Relaxed point defects in Cd2SnSiP4 (I-4)

Each is one defect in a periodic cell, named by the atoms that it adds and removes. Nearby atoms may have rearranged, and its site needn't be the most stable one. Unless it was free, the lattice is the bulk crystal's, which may come from another functional.

Mo in place of one Si atom (Cd12MoP24Si5Sn6, charge +2), loosely relaxed in r2SCAN:
48
Lattice="2.905 -8.7151 -5.5242 2.905 8.7151 -5.5242 8.7151 -2.905 5.5242" pbc="T T T"
Cd 5.739 -2.882 -8.263
Cd 5.793 2.913 -8.276
P 4.232 -4.512 -6.999
P 7.408 -1.341 -7.042
P 4.236 1.295 -6.992
Sn 5.796 -0.093 -5.589
Sn 5.746 -5.793 -5.477
Cd 8.719 -2.887 -5.494
P 10.361 -1.587 -4.06
P 4.489 4.293 -4.077
P 4.494 -7.392 -4.024
P 7.118 -4.252 -4.048
P 12.925 -4.201 -4.043
P 4.532 -1.6 -4.039
P 7.084 1.48 -4.049
Si 5.804 -8.71 -2.763
Si 5.821 -2.933 -2.76
Cd 2.891 -0.057 -2.802
Mo 5.805 2.913 -2.788
Cd 8.709 -5.818 -2.749
Si 11.617 -2.91 -2.744
Cd 8.783 -0.056 -2.741
P 10.308 -9.975 -1.464
P 7.136 -7.431 -1.472
P 4.471 -4.212 -1.476
P 10.285 -4.206 -1.482
P 1.299 -1.592 -1.484
P 7.147 -1.615 -1.493
P 4.458 1.607 -1.467
P 10.28 1.629 -1.497
P 7.218 4.216 -1.51
Sn 2.918 -2.84 -0.06
Cd 11.618 -11.6 0
Sn 8.724 -8.699 -0.002
Cd 5.838 -5.808 -0.013
Cd 11.602 -5.803 0.008
Sn 8.719 -2.909 -0.002
Cd 5.835 -0.055 0.034
Cd 11.56 -0.031 -0.026
Sn 8.763 2.899 0.042
P 10.01 -7.137 1.485
P 7.41 -4.474 1.48
P 4.186 -1.325 1.485
P 10.009 -1.336 1.498
P 7.417 1.342 1.47
Si 8.715 -5.807 2.741
Cd 5.877 -2.814 2.727
Si 8.713 0.01 2.756

Mo in place of one Si atom (Cd12MoP24Si5Sn6, atomic moments summing to 1.6 μB), loosely relaxed in r2SCAN:
48
Lattice="2.905 -8.7151 -5.5242 2.905 8.7151 -5.5242 8.7151 -2.905 5.5242" pbc="T T T"
Cd 5.814 0.007 -11.037
Cd 5.787 -2.92 -8.283
Si 8.713 -0.014 -8.289
Cd 5.779 2.918 -8.239
P 4.238 -4.526 -6.986
P 7.413 -1.348 -7.033
P 4.224 1.278 -6.976
Sn 5.837 -0.061 -5.573
Sn 5.765 -5.837 -5.477
Cd 2.903 -2.904 -5.518
Cd 8.726 -2.907 -5.488
P 4.533 -1.583 -4.054
P 7.147 1.49 -4.111
P 4.475 4.297 -4.124
P 4.478 -7.389 -3.99
P 7.094 -4.245 -4.043
P 12.937 -4.226 -4.019
P 10.353 -1.582 -4.042
Cd 8.722 -5.811 -2.778
Si 5.813 -2.911 -2.765
Cd 2.909 -0.015 -2.786
Cd 8.747 -0.026 -2.774
Mo 5.802 2.895 -2.785
Si 11.627 -2.913 -2.746
P 10.306 -9.992 -1.468
P 7.157 -7.434 -1.496
P 4.477 -4.187 -1.477
P 10.285 -4.202 -1.478
P 1.304 -1.576 -1.516
P 7.146 -1.606 -1.486
P 10.273 1.633 -1.503
P 4.422 1.571 -1.421
P 7.202 4.232 -1.449
Sn 2.884 -2.856 -0.056
Sn 8.721 -8.708 0
Cd 5.831 -5.818 -0.036
Sn 8.713 -2.899 -0.005
Cd 5.819 -0.026 0.025
Cd 11.574 0.008 -0.027
Sn 8.752 2.922 0.028
P 10.004 -7.134 1.484
P 7.407 -4.469 1.466
P 4.187 -1.335 1.475
P 10.008 -1.326 1.482
P 7.436 1.334 1.472
Si 8.701 -5.8 2.74
Cd 5.835 -2.86 2.765
Si 8.721 0.005 2.761

Mo in place of one Si atom (Cd12MoP24Si5Sn6, charge -2), loosely relaxed in r2SCAN:
48
Lattice="2.905 -8.7151 -5.5242 2.905 8.7151 -5.5242 8.7151 -2.905 5.5242" pbc="T T T"
Cd 5.811 -0.02 -10.996
Cd 5.813 -2.98 -8.314
Si 8.706 -0.057 -8.28
Cd 5.756 2.933 -8.192
P 7.41 -1.387 -7.033
P 4.199 1.26 -6.964
P 4.253 -4.557 -6.949
Sn 5.889 -0.028 -5.572
Sn 5.713 5.815 -5.568
Sn 5.792 -5.922 -5.46
Cd 2.921 -2.908 -5.513
Cd 8.724 -2.938 -5.481
Sn 11.616 -0.006 -5.513
P 4.543 -1.562 -4.068
P 7.139 1.549 -4.104
P 4.465 4.217 -4.098
P 7.078 -4.252 -4.038
P 12.938 -4.261 -3.974
P 10.333 -1.585 -4.028
P 4.449 -7.403 -3.923
Cd 8.714 -5.811 -2.78
Si 5.812 -2.899 -2.775
Cd 2.926 0.004 -2.759
Cd 8.705 0.004 -2.831
Mo 5.804 2.887 -2.762
Si 11.573 2.925 -2.778
Si 11.62 -2.919 -2.748
Cd 8.704 5.824 -2.71
P 7.154 -7.456 -1.5
P 4.477 -4.15 -1.48
P 10.274 -4.203 -1.464
P 1.286 -1.56 -1.54
P 7.152 -1.599 -1.487
P 10.241 1.638 -1.503
P 10.306 -10.014 -1.444
P 4.466 1.544 -1.436
P 7.16 4.22 -1.444
Cd 5.799 -5.832 -0.06
Sn 8.698 -2.891 0.003
Cd 5.805 -0.031 0.04
Cd 11.561 0.032 -0.037
Sn 8.722 2.943 0.037
P 9.987 -7.123 1.49
P 7.38 -4.469 1.457
P 4.168 -1.364 1.467
P 10.002 -1.323 1.488
P 7.443 1.318 1.499
Si 8.723 -0.001 2.791

Mo in place of one Si atom (Cd12MoP24Si5Sn6, charge -4), relaxed in r2SCAN:
48
Lattice="2.905 -8.7151 -5.5242 2.905 8.7151 -5.5242 8.7151 -2.905 5.5242" pbc="T T T"
Cd 5.795 0.002 -10.966
Cd 5.944 -3.004 -8.398
Si 8.758 -0.052 -8.293
Cd 5.74 2.949 -8.116
P 7.475 -1.389 -7.079
P 4.284 -4.488 -6.98
P 4.206 1.223 -6.922
Cd 8.596 2.906 -5.592
Sn 5.754 -5.943 -5.487
Cd 2.906 -2.904 -5.513
Cd 8.719 -2.921 -5.473
Sn 5.974 -0.028 -5.513
Sn 11.608 0.018 -5.51
Sn 5.584 5.867 -5.455
P 7.03 -4.246 -4.064
P 4.505 -1.554 -4.062
P 10.339 -1.568 -4.012
P 7.063 1.684 -4.009
P 4.56 4.032 -4.022
P 4.442 -7.392 -3.879
P 12.971 -4.263 -3.927
Cd 8.671 0.065 -2.905
Cd 8.688 -5.791 -2.798
Si 5.757 -2.899 -2.784
Cd 2.854 -0.019 -2.813
Si 11.626 -2.908 -2.741
Mo 5.833 2.898 -2.533
P 7.165 -1.593 -1.565
P 1.206 -1.509 -1.591
P 7.136 -7.414 -1.475
P 10.257 -4.191 -1.474
P 4.39 1.454 -1.46
P 10.248 1.635 -1.507
P 10.362 -9.937 -1.425
P 4.411 -4.069 -1.432
P 7.278 4.347 -1.414
Sn 8.68 -2.851 -0.016
Cd 5.839 -0.032 -0.023
Cd 11.61 0.058 -0.049
Sn 8.772 2.981 0.036
P 7.347 -4.465 1.407
P 9.977 -7.108 1.505
P 4.241 -1.332 1.472
P 9.993 -1.261 1.465
P 7.438 1.349 1.473
Si 8.632 -5.752 2.724
Cd 5.895 -2.822 2.808
Si 8.741 0.071 2.777

Mo in place of one Si atom (Cd12MoP24Si5Sn6, charge -3, atomic moments summing to 0.5 μB), loosely relaxed in r2SCAN:
48
Lattice="2.905 -8.7151 -5.5242 2.905 8.7151 -5.5242 8.7151 -2.905 5.5242" pbc="T T T"
Cd 5.797 -0.021 -10.987
Cd 5.866 -2.996 -8.362
Si 8.724 -0.065 -8.297
Cd 5.742 2.923 -8.162
P 7.436 -1.397 -7.063
P 4.266 -4.531 -6.972
P 4.188 1.237 -6.945
Sn 5.916 -0.039 -5.556
Cd 8.667 2.878 -5.593
Sn 5.771 -5.94 -5.48
Cd 2.915 -2.915 -5.515
Cd 8.719 -2.932 -5.483
Sn 11.609 -0.007 -5.518
Sn 5.671 5.826 -5.541
P 7.055 -4.258 -4.058
P 4.517 -1.565 -4.063
P 7.092 1.607 -4.082
P 4.507 4.145 -4.089
P 12.941 -4.271 -3.964
P 10.33 -1.583 -4.024
P 4.441 -7.407 -3.91
Cd 8.675 0.029 -2.878
Cd 8.706 -5.808 -2.797
Si 5.788 -2.906 -2.789
Cd 2.89 -0.014 -2.777
Si 11.555 2.926 -2.794
Si 11.617 -2.923 -2.75
Mo 5.815 2.894 -2.671
P 1.246 -1.555 -1.561
P 7.149 -7.45 -1.505
P 10.266 -4.209 -1.472
P 4.454 -4.131 -1.469
P 7.156 -1.605 -1.531
P 4.43 1.498 -1.458
P 10.233 1.628 -1.517
P 10.33 -9.989 -1.442
P 7.208 4.287 -1.446
Sn 8.689 -2.882 -0.011
Cd 5.816 -0.04 -0.001
Cd 11.567 0.04 -0.043
Sn 8.731 2.956 0.02
P 7.367 -4.477 1.434
P 9.985 -7.13 1.492
P 4.196 -1.357 1.456
P 9.996 -1.306 1.479
P 7.438 1.32 1.48
Cd 5.843 -2.864 2.8
Si 8.727 0.023 2.779

Mo in place of one Si atom (Cd12MoP24Si5Sn6, charge -1, atomic moments summing to 0.8 μB), loosely relaxed in r2SCAN:
48
Lattice="2.905 -8.7151 -5.5242 2.905 8.7151 -5.5242 8.7151 -2.905 5.5242" pbc="T T T"
Cd 5.814 -0.006 -11.02
Cd 5.795 -2.953 -8.286
Si 8.71 -0.038 -8.288
Cd 5.758 2.917 -8.21
P 4.236 -4.543 -6.973
P 7.418 -1.376 -7.039
P 4.218 1.255 -6.957
Sn 5.873 -0.063 -5.562
Sn 5.765 -5.886 -5.474
Cd 2.904 -2.912 -5.519
Cd 8.734 -2.937 -5.493
Sn 11.618 -0.002 -5.523
P 4.533 -1.59 -4.063
P 7.14 1.506 -4.088
P 4.478 4.265 -4.096
P 4.457 -7.398 -3.951
P 7.086 -4.256 -4.05
P 12.944 -4.244 -3.996
P 10.345 -1.59 -4.038
Cd 8.717 -5.818 -2.788
Si 5.81 -2.921 -2.773
Cd 2.923 -0.005 -2.789
Cd 8.738 -0.018 -2.79
Mo 5.806 2.89 -2.776
Si 11.629 -2.918 -2.743
P 10.303 -10.005 -1.462
P 7.151 -7.444 -1.498
P 4.469 -4.175 -1.476
P 10.278 -4.207 -1.478
P 1.302 -1.562 -1.537
P 7.144 -1.611 -1.493
P 10.275 1.629 -1.505
P 7.196 4.221 -1.457
P 4.435 1.564 -1.431
Cd 5.802 -5.833 -0.039
Sn 2.848 -2.871 -0.045
Sn 8.706 -2.898 -0.007
Cd 5.81 -0.019 0.016
Cd 11.587 0.022 -0.023
Sn 8.749 2.935 0.022
P 9.994 -7.135 1.487
P 7.396 -4.475 1.454
P 4.187 -1.338 1.464
P 10.004 -1.323 1.476
P 7.444 1.327 1.472
Si 8.691 -5.793 2.741
Cd 5.818 -2.872 2.771
Si 8.718 0.001 2.766

Mo in place of one Si atom (Cd12MoP24Si5Sn6, charge +1, atomic moments summing to 0.8 μB), loosely relaxed in r2SCAN:
48
Lattice="2.905 -8.7151 -5.5242 2.905 8.7151 -5.5242 8.7151 -2.905 5.5242" pbc="T T T"
Cd 5.756 -2.908 -8.275
Si 8.708 -0.001 -8.288
Cd 5.781 2.912 -8.247
P 4.223 -4.518 -6.999
P 7.403 -1.346 -7.048
P 4.229 1.28 -6.972
Sn 5.814 -0.089 -5.57
Cd 2.907 -8.7 -5.514
Sn 5.742 -5.814 -5.482
Cd 8.715 -2.894 -5.498
P 7.107 -4.251 -4.053
P 10.354 -1.588 -4.052
P 7.108 1.491 -4.09
P 4.506 4.296 -4.104
P 4.479 -7.386 -3.999
P 12.93 -4.213 -4.03
P 4.526 -1.605 -4.044
Cd 8.715 -5.817 -2.77
Si 5.82 -2.929 -2.764
Cd 2.904 -0.038 -2.8
Cd 8.775 -0.037 -2.753
Mo 5.8 2.894 -2.785
Si 11.621 -2.912 -2.74
P 10.305 -9.985 -1.465
P 7.146 -7.431 -1.483
P 4.475 -4.2 -1.472
P 10.282 -4.206 -1.481
P 1.309 -1.577 -1.498
P 7.148 -1.612 -1.496
P 10.293 1.63 -1.504
P 7.195 4.213 -1.473
P 4.438 1.602 -1.424
Sn 2.911 -2.84 -0.054
Sn 8.72 -8.705 0
Cd 5.84 -5.81 -0.02
Cd 11.604 -5.811 0.006
Sn 8.718 -2.902 -0.005
Cd 5.833 -0.039 0.022
Cd 11.571 -0.009 -0.018
Sn 8.766 2.913 0.021
P 10.007 -7.139 1.487
P 7.412 -4.467 1.478
P 4.193 -1.318 1.48
P 10.009 -1.33 1.492
P 7.431 1.343 1.46
Si 8.718 -5.797 2.741
Cd 5.85 -2.832 2.742
Si 8.711 0.007 2.754

Mo in place of one Si atom (Cd12MoP24Si5Sn6, charge +2), relaxed in HSE06:
48
Lattice="2.905 -8.7151 -5.5242 2.905 8.7151 -5.5242 8.7151 -2.905 5.5242" pbc="T T T"
Cd 5.739 -2.883 -8.258
Cd 5.793 2.914 -8.277
P 4.235 -4.522 -6.998
P 7.404 -1.334 -7.042
P 4.238 1.291 -6.992
Sn 5.794 -0.089 -5.587
Sn 5.752 -5.793 -5.479
Cd 8.713 -2.886 -5.497
P 10.366 -1.591 -4.065
P 4.515 4.291 -4.063
P 4.497 -7.388 -4.03
P 7.115 -4.254 -4.05
P 12.918 -4.206 -4.046
P 4.539 -1.598 -4.041
P 7.067 1.484 -4.033
Si 5.804 -8.705 -2.764
Si 5.823 -2.931 -2.761
Cd 2.887 -0.062 -2.809
Mo 5.805 2.91 -2.786
Cd 8.71 -5.819 -2.746
Si 11.616 -2.913 -2.743
Cd 8.79 -0.058 -2.737
P 10.304 -9.971 -1.46
P 7.136 -7.434 -1.467
P 4.47 -4.207 -1.475
P 10.279 -4.202 -1.476
P 1.304 -1.6 -1.48
P 7.15 -1.617 -1.493
P 4.457 1.622 -1.481
P 10.28 1.635 -1.493
P 7.208 4.197 -1.523
Sn 2.924 -2.842 -0.059
Cd 11.617 -11.601 -0.002
Sn 8.721 -8.699 -0.002
Cd 5.839 -5.802 -0.009
Cd 11.604 -5.805 0.007
Sn 8.718 -2.907 -0.003
Cd 5.839 -0.053 0.029
Cd 11.563 -0.03 -0.02
Sn 8.76 2.896 0.039
P 10.005 -7.139 1.48
P 7.414 -4.468 1.482
P 4.181 -1.325 1.483
P 10.005 -1.339 1.497
P 7.421 1.344 1.469
Si 8.716 -5.807 2.74
Cd 5.874 -2.812 2.725
Si 8.712 0.008 2.755

Mo in place of one Si atom (Cd12MoP24Si5Sn6, charge +1, atomic moments summing to 0.9 μB), relaxed in HSE06:
48
Lattice="2.905 -8.7151 -5.5242 2.905 8.7151 -5.5242 8.7151 -2.905 5.5242" pbc="T T T"
Cd 5.761 -2.914 -8.272
Cd 5.781 2.913 -8.248
P 4.228 -4.528 -6.997
P 7.399 -1.341 -7.046
P 4.231 1.276 -6.973
Sn 5.814 -0.083 -5.572
Cd 2.908 -8.703 -5.516
Sn 5.748 -5.815 -5.482
Cd 8.713 -2.893 -5.502
P 7.101 -4.251 -4.055
P 10.358 -1.587 -4.055
P 7.09 1.496 -4.086
P 4.531 4.289 -4.096
P 4.482 -7.383 -4.004
P 12.925 -4.22 -4.033
P 4.532 -1.599 -4.048
Si 5.803 -8.712 -2.765
Cd 8.716 -5.819 -2.769
Si 5.821 -2.925 -2.765
Cd 2.906 -0.035 -2.804
Cd 8.775 -0.032 -2.75
Mo 5.802 2.891 -2.783
Si 11.619 -2.914 -2.742
P 10.299 -9.984 -1.462
P 7.146 -7.434 -1.48
P 4.474 -4.192 -1.471
P 10.276 -4.202 -1.478
P 1.317 -1.585 -1.497
P 7.15 -1.612 -1.495
P 10.29 1.637 -1.499
P 7.184 4.193 -1.475
P 4.441 1.618 -1.43
Sn 2.914 -2.844 -0.05
Sn 8.718 -8.705 -0.001
Cd 5.837 -5.807 -0.014
Cd 11.606 -5.813 0.004
Sn 8.716 -2.9 -0.006
Cd 5.833 -0.034 0.018
Cd 11.578 -0.007 -0.014
Sn 8.761 2.911 0.021
P 10.002 -7.141 1.483
P 7.415 -4.463 1.478
P 4.188 -1.32 1.479
P 10.005 -1.331 1.488
P 7.436 1.343 1.459
Si 8.719 -5.797 2.741
Cd 5.842 -2.838 2.744
Si 8.709 0.003 2.754

Mo in place of one Si atom (Cd12MoP24Si5Sn6, atomic moments summing to 1.7 μB), relaxed in HSE06:
48
Lattice="2.905 -8.7151 -5.5242 2.905 8.7151 -5.5242 8.7151 -2.905 5.5242" pbc="T T T"
Cd 5.814 0.003 -11.039
Cd 5.795 -2.925 -8.284
Si 8.713 -0.014 -8.289
Cd 5.781 2.917 -8.241
P 4.243 -4.532 -6.983
P 7.408 -1.344 -7.03
P 4.229 1.272 -6.975
Sn 5.838 -0.056 -5.571
Sn 5.771 -5.839 -5.478
Cd 2.903 -2.905 -5.518
Cd 8.725 -2.91 -5.492
P 4.535 -1.576 -4.056
P 7.134 1.494 -4.108
P 4.49 4.295 -4.121
P 4.483 -7.388 -3.994
P 7.09 -4.247 -4.045
P 12.932 -4.233 -4.02
P 10.355 -1.579 -4.043
Cd 8.724 -5.811 -2.777
Si 5.812 -2.909 -2.766
Cd 2.91 -0.006 -2.784
Cd 8.739 -0.023 -2.774
Mo 5.803 2.896 -2.785
Si 11.627 -2.912 -2.748
P 10.302 -9.991 -1.467
P 7.158 -7.437 -1.495
P 4.471 -4.178 -1.474
P 10.281 -4.195 -1.475
P 1.312 -1.583 -1.518
P 7.144 -1.609 -1.482
P 10.269 1.635 -1.502
P 4.423 1.583 -1.423
P 7.198 4.218 -1.448
Sn 2.884 -2.857 -0.05
Sn 8.719 -8.711 -0.004
Cd 5.824 -5.816 -0.032
Sn 8.713 -2.897 -0.005
Cd 5.817 -0.019 0.024
Cd 11.582 0.009 -0.025
Sn 8.751 2.921 0.023
P 9.998 -7.139 1.48
P 7.412 -4.468 1.464
P 4.185 -1.339 1.476
P 10.004 -1.326 1.477
P 7.445 1.337 1.47
Si 8.702 -5.801 2.74
Cd 5.83 -2.871 2.771
Si 8.722 0.005 2.763

Mo in place of one Si atom (Cd12MoP24Si5Sn6, charge -1, atomic moments summing to 0.8 μB), relaxed in HSE06:
48
Lattice="2.905 -8.7151 -5.5242 2.905 8.7151 -5.5242 8.7151 -2.905 5.5242" pbc="T T T"
Cd 5.813 -0.008 -11.024
Cd 5.805 -2.961 -8.29
Si 8.71 -0.038 -8.286
Cd 5.762 2.914 -8.214
P 4.241 -4.55 -6.973
P 7.41 -1.371 -7.035
P 4.224 1.252 -6.954
Sn 5.872 -0.06 -5.561
Cd 8.7 2.879 -5.554
Sn 5.77 -5.885 -5.476
Cd 2.905 -2.914 -5.519
Cd 8.738 -2.939 -5.497
Sn 11.616 -0.004 -5.526
P 7.078 -4.257 -4.052
P 4.538 -1.584 -4.064
P 7.125 1.502 -4.09
P 4.498 4.269 -4.102
P 4.465 -7.397 -3.959
P 12.94 -4.249 -3.997
P 10.351 -1.586 -4.034
Cd 8.719 -5.819 -2.787
Si 5.807 -2.92 -2.77
Cd 2.927 0.003 -2.784
Cd 8.729 -0.013 -2.789
Mo 5.807 2.891 -2.776
Si 11.631 -2.918 -2.743
P 10.298 -10.003 -1.464
P 7.152 -7.446 -1.498
P 4.462 -4.169 -1.47
P 10.276 -4.201 -1.475
P 1.307 -1.569 -1.539
P 7.142 -1.615 -1.487
P 10.269 1.633 -1.503
P 7.196 4.207 -1.452
P 4.43 1.58 -1.43
Sn 2.848 -2.866 -0.044
Sn 8.707 -2.897 -0.006
Cd 5.803 -0.009 0.012
Cd 11.597 0.027 -0.018
Sn 8.749 2.936 0.02
P 9.99 -7.141 1.482
P 7.4 -4.473 1.453
P 4.182 -1.343 1.465
P 10.002 -1.325 1.472
P 7.451 1.331 1.468
Si 8.691 -5.797 2.739
Cd 5.811 -2.883 2.779
Si 8.718 -0.001 2.765

Mo in place of one Si atom (Cd12MoP24Si5Sn6, charge -2), relaxed in HSE06:
48
Lattice="2.905 -8.7151 -5.5242 2.905 8.7151 -5.5242 8.7151 -2.905 5.5242" pbc="T T T"
Cd 5.809 -0.02 -11.002
Cd 5.824 -2.988 -8.32
Si 8.706 -0.056 -8.281
Cd 5.757 2.928 -8.197
P 4.257 -4.562 -6.952
P 7.404 -1.384 -7.032
P 4.208 1.255 -6.957
Sn 5.889 -0.033 -5.567
Sn 5.712 5.82 -5.561
Sn 5.791 -5.918 -5.464
Cd 2.922 -2.91 -5.513
Cd 8.73 -2.941 -5.486
Sn 11.612 -0.009 -5.516
P 4.545 -1.559 -4.065
P 7.116 1.544 -4.103
P 4.487 4.22 -4.104
P 7.07 -4.255 -4.041
P 12.937 -4.264 -3.974
P 10.339 -1.58 -4.023
P 4.457 -7.4 -3.934
Cd 8.718 -5.812 -2.781
Si 5.807 -2.902 -2.771
Cd 8.691 0.007 -2.832
Mo 5.807 2.894 -2.756
Si 11.573 2.92 -2.78
Si 11.625 -2.918 -2.746
Cd 2.93 0.015 -2.747
Cd 8.701 5.812 -2.704
P 7.155 -7.457 -1.501
P 10.273 -4.197 -1.462
P 4.463 -4.148 -1.472
P 1.291 -1.568 -1.542
P 7.148 -1.606 -1.482
P 10.235 1.638 -1.505
P 10.3 -10.009 -1.449
P 4.456 1.566 -1.431
P 7.17 4.207 -1.435
Cd 5.787 -5.837 -0.049
Sn 8.7 -2.89 0.005
Cd 5.794 -0.018 0.032
Cd 11.574 0.039 -0.032
Sn 8.728 2.945 0.033
P 9.982 -7.13 1.483
P 7.386 -4.47 1.453
P 4.167 -1.369 1.469
P 10.001 -1.323 1.483
P 7.451 1.323 1.49
Si 8.723 -0.001 2.786

Mo in place of one Si atom (Cd12MoP24Si5Sn6, charge -4), relaxed in HSE06:
48
Lattice="2.905 -8.7151 -5.5242 2.905 8.7151 -5.5242 8.7151 -2.905 5.5242" pbc="T T T"
Cd 5.797 -0.002 -10.966
Cd 5.954 -3.008 -8.407
Cd 5.744 2.948 -8.128
P 7.468 -1.383 -7.08
P 4.3 -4.49 -6.978
P 4.212 1.231 -6.916
Cd 8.584 2.902 -5.574
Sn 5.761 -5.945 -5.488
Cd 2.912 -2.91 -5.508
Cd 8.722 -2.918 -5.48
Sn 5.974 -0.027 -5.515
Sn 5.58 5.868 -5.454
P 7.023 -4.248 -4.066
P 4.518 -1.553 -4.057
P 10.351 -1.559 -4.012
P 7.037 1.674 -4.006
P 4.584 4.033 -4.023
P 4.458 -7.39 -3.887
P 12.955 -4.271 -3.932
Cd 8.659 0.065 -2.903
Si 5.86 -8.768 -2.767
Cd 8.692 -5.792 -2.802
Si 5.755 -2.906 -2.773
Cd 2.864 -0.003 -2.817
Si 11.633 -2.902 -2.735
Mo 5.834 2.899 -2.524
P 7.16 -1.594 -1.553
P 1.218 -1.504 -1.594
P 7.134 -7.404 -1.478
P 10.262 -4.191 -1.47
P 4.387 1.475 -1.461
P 10.242 1.636 -1.513
P 10.354 -9.949 -1.43
P 4.402 -4.071 -1.422
P 7.272 4.334 -1.412
Sn 8.701 -8.699 -0.004
Sn 8.68 -2.861 -0.017
Cd 5.831 -0.015 -0.023
Cd 11.616 0.067 -0.039
Sn 8.767 2.976 0.024
P 7.357 -4.464 1.409
P 9.958 -7.116 1.497
P 4.234 -1.337 1.465
P 9.972 -1.262 1.457
P 7.457 1.351 1.474
Si 8.638 -5.749 2.731
Cd 5.877 -2.835 2.807
Si 8.741 0.07 2.79

Mo in place of one Si atom (Cd12MoP24Si5Sn6, charge -3, atomic moments summing to 0.5 μB), relaxed in HSE06:
48
Lattice="2.905 -8.7151 -5.5242 2.905 8.7151 -5.5242 8.7151 -2.905 5.5242" pbc="T T T"
Cd 5.796 -0.019 -10.995
Cd 5.881 -3.003 -8.367
Si 8.725 -0.062 -8.296
Cd 5.742 2.922 -8.168
P 7.429 -1.387 -7.058
P 4.274 -4.539 -6.975
P 4.198 1.233 -6.941
Sn 5.918 -0.037 -5.551
Cd 8.649 2.871 -5.578
Sn 5.772 -5.94 -5.482
Cd 2.918 -2.919 -5.519
Cd 8.723 -2.934 -5.491
Sn 11.608 -0.009 -5.522
Sn 5.671 5.827 -5.535
P 7.05 -4.262 -4.06
P 4.525 -1.564 -4.065
P 7.068 1.599 -4.074
P 4.528 4.148 -4.092
P 12.942 -4.274 -3.962
P 10.335 -1.578 -4.021
P 4.447 -7.403 -3.919
Cd 8.661 0.029 -2.878
Cd 8.707 -5.812 -2.796
Si 5.784 -2.912 -2.784
Si 11.623 -2.92 -2.75
Cd 2.897 -0.005 -2.775
Si 11.556 2.924 -2.791
Mo 5.814 2.901 -2.661
P 1.254 -1.562 -1.56
P 10.323 -9.984 -1.451
P 7.149 -7.45 -1.501
P 10.265 -4.201 -1.471
P 4.443 -4.13 -1.463
P 7.153 -1.614 -1.521
P 4.419 1.519 -1.454
P 10.224 1.629 -1.52
P 7.216 4.273 -1.437
Sn 8.692 -2.884 -0.008
Cd 5.804 -0.027 -0.006
Cd 11.585 0.051 -0.042
Sn 8.738 2.958 0.019
P 7.374 -4.478 1.429
P 9.976 -7.133 1.485
P 4.189 -1.363 1.459
P 9.993 -1.306 1.468
P 7.447 1.326 1.471
Cd 5.833 -2.877 2.803
Si 8.728 0.023 2.774

Ti in place of one Cd atom (Cd11P24Si6Sn6Ti, atomic moments summing to 1.4 μB), relaxed in r2SCAN:
48
Lattice="2.905 -8.7151 -5.5242 2.905 8.7151 -5.5242 8.7151 -2.905 5.5242" pbc="T T T"
Cd 5.824 -2.868 -8.328
Si 8.72 -0.013 -8.286
P 4.247 -4.492 -7.043
P 7.386 -1.293 -6.992
P 4.237 1.294 -7.003
Sn 5.794 -5.806 -5.55
Cd 8.711 -2.92 -5.522
Sn 5.795 -0.006 -5.52
Sn 11.618 -0.014 -5.524
Cd 2.915 2.912 -5.529
Cd 8.714 2.894 -5.533
P 4.498 -7.459 -4.121
P 12.939 -4.166 -4.111
P 7.088 -4.247 -4.049
P 4.492 -1.578 -4.033
P 10.319 -1.582 -4.042
P 7.099 1.57 -4.05
P 4.526 4.235 -4.046
Cd 2.912 -5.847 -2.803
Cd 8.718 -5.812 -2.773
Si 5.798 -2.919 -2.771
Si 11.619 -2.903 -2.762
Cd 8.704 -0.007 -2.763
Si 5.81 2.897 -2.769
Cd 2.874 -0.004 -2.733
Cd 8.748 5.805 -2.722
P 7.148 -7.428 -1.486
P 4.469 -4.223 -1.502
P 10.293 -4.205 -1.487
P 7.127 -1.624 -1.481
P 4.477 1.612 -1.482
P 10.289 1.603 -1.494
P 7.14 4.19 -1.479
P 10.366 -10.025 -1.424
P 1.264 -1.591 -1.417
Cd 11.617 -5.825 -0.005
Sn 2.916 -2.907 -0.002
Sn 8.715 -2.91 -0.012
Cd 5.805 -0.002 0.003
Sn 8.731 2.906 -0.013
P 10.007 -7.146 1.48
P 7.42 -4.485 1.468
P 4.221 -1.345 1.503
P 10.014 -1.329 1.462
P 7.432 1.33 1.469
Si 8.727 0.001 2.739
Si 8.711 -5.817 2.751
Ti 8.71 -2.904 5.514

Ti in place of one Cd atom (Cd11P24Si6Sn6Ti, charge -2, atomic moments summing to 1.4 μB), relaxed in r2SCAN:
48
Lattice="2.905 -8.7151 -5.5242 2.905 8.7151 -5.5242 8.7151 -2.905 5.5242" pbc="T T T"
Cd 5.823 -2.969 -8.269
Si 8.592 0.019 -8.276
Ti 5.739 2.939 -8.015
P 4.213 1.274 -7.055
P 4.25 -4.549 -6.982
P 7.381 -1.354 -6.976
Sn 5.797 -0.016 -5.556
Sn 5.715 -6.044 -5.46
Cd 2.94 -2.991 -5.451
Cd 8.709 -2.983 -5.517
Cd 14.486 -2.841 -5.455
Cd 2.917 2.891 -5.542
P 7.212 1.574 -4.181
P 7.028 -4.273 -4.091
P 10.349 -1.628 -4.065
P 4.565 4.233 -4.093
P 12.901 -4.283 -4.037
P 4.529 -1.57 -4.025
P 4.179 -7.32 -3.706
Si 5.909 2.868 -2.887
Cd 8.679 -5.786 -2.813
Si 11.587 -2.971 -2.76
Si 5.852 -2.895 -2.796
Cd 8.755 -0.006 -2.817
Cd 2.953 0.041 -2.732
P 7.154 -7.468 -1.569
P 4.472 -4.173 -1.556
P 4.577 1.68 -1.592
P 7.177 4.203 -1.554
P 10.292 -9.986 -1.493
P 7.178 -1.598 -1.488
P 10.306 1.629 -1.494
P 10.289 -4.273 -1.44
P 1.319 -1.543 -1.444
Cd 5.884 -5.801 -0.145
Cd 5.8 0.041 -0.078
Sn 8.741 -8.661 0.036
Sn 2.933 -2.87 -0.025
Sn 8.741 -2.899 -0.008
Sn 8.706 2.901 -0.032
P 4.134 -1.224 1.441
P 7.429 -4.479 1.453
P 10.019 -1.311 1.483
P 7.408 1.331 1.45
P 10.12 -7.203 1.66
Cd 5.792 -2.823 2.708
Si 8.747 -5.778 2.772
Si 8.717 0.029 2.76
